Relaxed surfaces of Ca3Al2O6 (I4/mmm)

Miller indices refer to the conventional cell with roughly a = 3.7 Å, c = 18.9 Å. A slab's termination, or an adsorbate's site, needn't be the most stable one. Unless it was free, the lattice is the bulk crystal's, which may come from another functional.

A (001) slab with Ca2O2 beyond the crystal's formula (2 Al, 5 Ca and 8 O atoms), relaxed in r2SCAN:
15
Lattice="3.6545 0 0 0 3.6545 0 0 0 27.0011" pbc="T T F"
Ca 0 0 7.617
O 1.827 1.827 7.696
O 0 0 9.793
Ca 1.827 1.827 10.008
Al 0 0 11.577
O 1.827 0 11.929
O 0 1.827 11.929
Ca 1.827 1.827 13.501
O 1.827 0 15.072
O 0 1.827 15.072
Al 0 0 15.424
Ca 1.827 1.827 16.993
O 0 0 17.208
O 1.827 1.827 19.305
Ca 0 0 19.384

A (001) slab with Ca4O8 beyond the crystal's formula (4 Al, 10 Ca and 20 O atoms), relaxed in r2SCAN:
34
Lattice="3.6545 0 0 0 7.3091 0 0 0 30.7685" pbc="T T F"
O 1.33 1.527 8.653
O 1.33 5.782 8.653
Ca 3.147 0 9.209
Ca 0.365 3.655 9.362
O 2.148 2.132 9.745
O 2.148 5.178 9.745
O 0.022 0 11.612
O 0.089 3.655 11.682
Ca 1.865 1.838 11.968
Ca 1.865 5.471 11.968
Al 0.037 0 13.406
Al 0.051 3.655 13.457
O 1.865 0 13.774
O 0.043 1.822 13.81
O 1.879 3.655 13.844
O 0.043 5.487 13.81
Ca 1.872 1.827 15.384
Ca 1.872 5.482 15.384
O 1.879 0 16.924
O 0.043 1.832 16.958
O 1.865 3.655 16.995
O 0.043 5.477 16.958
Al 0.051 0 17.311
Al 0.037 3.655 17.363
Ca 1.865 1.817 18.801
Ca 1.865 5.492 18.801
O 0.089 0 19.086
O 0.022 3.655 19.157
O 2.148 1.523 21.023
O 2.148 5.786 21.023
Ca 0.365 0 21.406
Ca 3.147 3.655 21.56
O 1.33 2.128 22.116
O 1.33 5.181 22.116

A (001) slab with Ca beyond the crystal's formula (2 Al, 4 Ca and 6 O atoms, net moment 1.8 μB), relaxed in r2SCAN:
12
Lattice="3.6545 0 0 0 3.6545 0 0 0 24.4661" pbc="T T F"
Ca 0 0 7.61
O 1.827 0 9.093
O 0 1.827 9.093
Al 1.827 1.827 9.406
Ca 0 0 10.988
O 1.827 1.827 11.212
O 0 0 13.254
Ca 1.827 1.827 13.478
Al 0 0 15.06
O 1.827 0 15.373
O 0 1.827 15.373
Ca 1.827 1.827 16.857

A (001) slab with O4 beyond the crystal's formula (4 Al, 6 Ca and 16 O atoms, net moment 3.3 μB), relaxed in r2SCAN:
26
Lattice="5.1683 0 0 0 5.1683 0 0 0 27.6099" pbc="T T F"
O 2.506 1.954 6.891
O 2.506 3.214 6.891
Ca 2.581 2.584 9.309
O 1.31 1.313 10.668
O 3.856 1.313 10.666
O 1.31 3.855 10.668
O 3.856 3.855 10.666
Al 2.583 0 10.992
Al 5.167 2.584 11.01
Ca 5.168 0 12.492
Ca 2.584 2.584 12.595
O 2.585 0 12.781
O 5.166 2.584 12.804
O 0.003 0 14.806
O 2.583 2.584 14.829
Ca 2.585 0 15.015
Ca 0.001 2.584 15.118
Al 0.002 0 16.6
Al 2.585 2.584 16.618
O 1.312 1.271 16.944
O 3.858 1.271 16.942
O 1.312 3.897 16.944
O 3.858 3.897 16.942
Ca 2.587 0 18.301
O 2.662 0.63 20.719
O 2.662 4.538 20.719

A (001) slab with Al2Ca2O2 beyond the crystal's formula (6 Al, 8 Ca and 14 O atoms, net moment 0.2 μB), relaxed in r2SCAN:
28
Lattice="3.6545 0 0 0 7.3091 0 0 0 28.3381" pbc="T T F"
Al 0 7.305 7.296
O 0 -0.001 9.076
Ca 1.827 1.671 9.578
Ca 1.827 5.633 9.58
O 1.827 3.652 10.783
O 0 1.851 11.055
O 0 5.455 11.052
O 1.827 7.307 11.168
Al 0 3.654 11.326
Al 0 7.306 11.297
Ca 1.827 1.776 12.928
Ca 1.827 5.535 12.948
O 0 3.656 13.118
O 0 7.304 13.152
O 1.827 1.832 15.186
O 1.827 5.48 15.22
Ca 0 0.051 15.41
Ca 0 3.601 15.39
Al 1.827 1.83 17.041
Al 1.827 5.482 17.012
O 0 1.83 17.17
O 1.827 3.681 17.286
O 1.827 7.286 17.283
O 0 5.485 17.555
Ca 0 0.156 18.76
Ca 0 3.503 18.758
O 1.827 1.828 19.262
Al 1.827 1.832 21.042

A (001) slab with H2O added as an adsorbate (8 Al, 12 Ca, 2 H and 25 O atoms), relaxed in r2SCAN with the first 20 atoms held:
47
Lattice="7.3091 0 0 0 7.3091 0 0 0 22.459" pbc="T T F"
O 3.646 0.002 6.254
O 3.647 3.654 6.254
O 7.307 3.657 6.254
O 7.308 7.307 6.254
Ca 1.82 1.826 6.541
Ca 5.473 1.829 6.546
Ca 1.818 5.484 6.54
Ca 5.474 5.481 6.545
Al 3.649 0.001 8.026
Al 7.303 0.001 8.026
Al 3.647 3.655 8.026
Al 7.304 3.655 8.026
O 1.821 0 8.406
O 5.476 0.002 8.401
O 3.648 1.828 8.404
O 7.304 1.828 8.402
O 1.822 3.656 8.409
O 5.475 3.654 8.399
O 3.65 5.483 8.403
O 7.302 5.482 8.407
Ca 1.821 1.823 9.992
Ca 5.476 1.82 9.974
Ca 1.821 5.484 9.972
Ca 5.476 5.491 9.974
O 5.475 0.01 11.5
O 5.477 3.648 11.539
O 1.822 3.663 11.52
O 3.649 5.484 11.528
O 7.303 5.483 11.527
O 3.645 1.824 11.572
O 7.308 1.823 11.576
O 1.821 7.298 11.656
Al 3.663 3.662 11.903
Al 7.29 3.661 11.903
Al 3.658 7.303 11.939
Al 7.292 7.303 11.94
Ca 5.475 1.787 13.417
Ca 1.82 5.419 13.377
Ca 1.824 2.01 13.461
Ca 5.476 5.488 13.456
O 0.037 3.678 13.676
O 3.609 3.68 13.675
O 3.805 7.245 13.711
O 7.143 7.242 13.711
H 1.004 0.181 14.894
H 2.637 0.178 14.887
O 1.821 0.51 15.366

A (001) slab with H2O added as an adsorbate (8 Al, 12 Ca, 2 H and 25 O atoms), relaxed in r2SCAN with the first 20 atoms held:
47
Lattice="7.3091 0 0 0 7.3091 0 0 0 22.459" pbc="T T F"
O 3.646 0.002 6.254
O 3.647 3.654 6.254
O 7.307 3.657 6.254
O 7.308 7.307 6.254
Ca 1.82 1.826 6.541
Ca 5.473 1.829 6.546
Ca 1.818 5.484 6.54
Ca 5.474 5.481 6.545
Al 3.649 0.001 8.026
Al 7.303 0.001 8.026
Al 3.647 3.655 8.026
Al 7.304 3.655 8.026
O 1.821 0 8.406
O 5.476 0.002 8.401
O 3.648 1.828 8.404
O 7.304 1.828 8.402
O 1.822 3.656 8.409
O 5.475 3.654 8.399
O 3.65 5.483 8.403
O 7.302 5.482 8.407
Ca 1.822 1.823 9.993
Ca 5.476 1.819 9.976
Ca 1.821 5.485 9.972
Ca 5.476 5.492 9.976
O 5.476 0.007 11.511
O 1.821 3.662 11.524
O 5.476 3.65 11.536
O 3.647 5.484 11.532
O 7.305 5.484 11.528
O 3.647 1.824 11.572
O 7.305 1.823 11.578
O 1.822 7.301 11.646
Al 3.664 3.661 11.906
Al 7.288 3.661 11.907
Al 3.657 7.304 11.947
Al 7.295 7.303 11.947
Ca 5.474 1.791 13.422
Ca 1.819 5.42 13.371
Ca 1.823 2.007 13.461
Ca 5.476 5.489 13.459
O 0.031 3.679 13.679
O 3.614 3.676 13.678
O 3.792 7.245 13.72
O 7.162 7.24 13.719
H 1.013 0.216 14.956
H 2.625 0.217 14.959
O 1.818 0.59 15.409

A (001) slab with H2O added as an adsorbate (8 Al, 12 Ca, 2 H and 25 O atoms), relaxed in r2SCAN with the first 20 atoms held:
47
Lattice="7.3091 0 0 0 7.3091 0 0 0 22.459" pbc="T T F"
O 3.646 0.002 6.254
O 3.647 3.654 6.254
O 7.307 3.657 6.254
O 7.308 7.307 6.254
Ca 1.82 1.826 6.541
Ca 5.473 1.829 6.546
Ca 1.818 5.484 6.54
Ca 5.474 5.481 6.545
Al 3.649 0.001 8.026
Al 7.303 0.001 8.026
Al 3.647 3.655 8.026
Al 7.304 3.655 8.026
O 1.821 0 8.406
O 5.476 0.002 8.401
O 3.648 1.828 8.404
O 7.304 1.828 8.402
O 1.822 3.656 8.409
O 5.475 3.654 8.399
O 3.65 5.483 8.403
O 7.302 5.482 8.407
Ca 1.823 1.83 9.993
Ca 5.474 1.828 9.968
Ca 1.822 5.48 9.994
Ca 5.475 5.481 9.967
O 5.464 0.001 11.406
O 1.82 3.655 11.495
O 7.302 5.485 11.543
O 3.647 1.822 11.561
O 7.303 1.822 11.552
O 5.476 3.654 11.579
O 3.649 5.487 11.575
O 1.83 7.308 11.752
Al 3.682 0.001 11.895
Al 0.008 3.653 11.9
Al 3.634 3.655 11.936
Al 7.268 7.308 11.937
Ca 5.533 1.86 13.42
Ca 5.528 5.445 13.417
Ca 1.793 1.9 13.526
Ca 1.774 5.409 13.531
O 4.021 0.009 13.684
O 0.033 3.656 13.683
O 3.582 3.652 13.707
O 6.975 7.303 13.675
H 3.226 0.001 14.319
H 0.965 0.001 14.822
O 1.931 0 14.993

A (001) slab with NH3 added as an adsorbate (8 Al, 12 Ca, 3 H, 1 N and 24 O atoms), relaxed in r2SCAN with the first 20 atoms held:
48
Lattice="7.3091 0 0 0 7.3091 0 0 0 22.459" pbc="T T F"
O 3.646 0.002 6.254
O 3.647 3.654 6.254
O 7.307 3.657 6.254
O 7.308 7.307 6.254
Ca 1.82 1.826 6.541
Ca 5.473 1.829 6.546
Ca 1.818 5.484 6.54
Ca 5.474 5.481 6.545
Al 3.649 0.001 8.026
Al 7.303 0.001 8.026
Al 3.647 3.655 8.026
Al 7.304 3.655 8.026
O 1.821 0 8.406
O 5.476 0.002 8.401
O 3.648 1.828 8.404
O 7.304 1.828 8.402
O 1.822 3.656 8.409
O 5.475 3.654 8.399
O 3.65 5.483 8.403
O 7.302 5.482 8.407
Ca 1.819 1.825 9.993
Ca 5.477 1.825 9.973
Ca 1.818 5.484 9.973
Ca 5.48 5.485 9.976
O 5.476 0.002 11.537
O 3.654 1.828 11.546
O 5.478 3.654 11.539
O 3.647 5.484 11.545
O 7.306 5.482 11.539
O 7.298 1.824 11.584
O 1.822 3.659 11.553
O 1.818 7.305 11.585
Al 3.649 0 11.933
Al 7.302 0 11.946
Al 3.654 3.66 11.915
Al 7.303 3.653 11.934
Ca 5.459 1.826 13.376
Ca 1.816 5.468 13.374
Ca 5.482 5.485 13.409
Ca 1.89 1.887 13.493
O 3.684 0 13.704
O 3.655 3.653 13.689
O 7.293 3.691 13.706
O 7.232 7.236 13.723
H 0.613 0.66 15.418
N 1.266 1.323 15.856
H 0.738 1.989 16.405
H 1.884 0.816 16.476

A (001) slab (8 Al, 12 Ca and 24 O atoms), relaxed in r2SCAN with the first 20 atoms held:
44
Lattice="7.3091 0 0 0 7.3091 0 0 0 22.459" pbc="T T F"
O 3.646 0.002 6.254
O 3.647 3.654 6.254
O 7.307 3.657 6.254
O 7.308 7.307 6.254
Ca 1.82 1.826 6.541
Ca 5.473 1.829 6.546
Ca 1.818 5.484 6.54
Ca 5.474 5.481 6.545
Al 3.649 0.001 8.026
Al 7.303 0.001 8.026
Al 3.647 3.655 8.026
Al 7.304 3.655 8.026
O 1.821 0 8.406
O 5.476 0.002 8.401
O 3.648 1.828 8.404
O 7.304 1.828 8.402
O 1.822 3.656 8.409
O 5.475 3.654 8.399
O 3.65 5.483 8.403
O 7.302 5.482 8.407
Ca 1.822 1.828 9.979
Ca 5.476 1.827 9.977
Ca 1.82 5.483 9.978
Ca 5.476 5.482 9.978
O 3.648 1.827 11.546
O 7.303 5.481 11.548
O 5.475 7.308 11.546
O 7.301 1.827 11.559
O 1.821 3.653 11.55
O 5.475 3.654 11.556
O 3.648 5.481 11.56
O 1.821 7.308 11.561
Al 3.651 0.001 11.931
Al 7.303 0 11.931
Al 3.65 3.654 11.932
Al 7.304 3.655 11.931
Ca 1.83 1.834 13.414
Ca 5.472 1.827 13.415
Ca 1.821 5.478 13.412
Ca 5.488 5.491 13.414
O 3.655 0.009 13.703
O 3.638 3.639 13.704
O 7.307 3.661 13.703
O 7.289 7.296 13.703
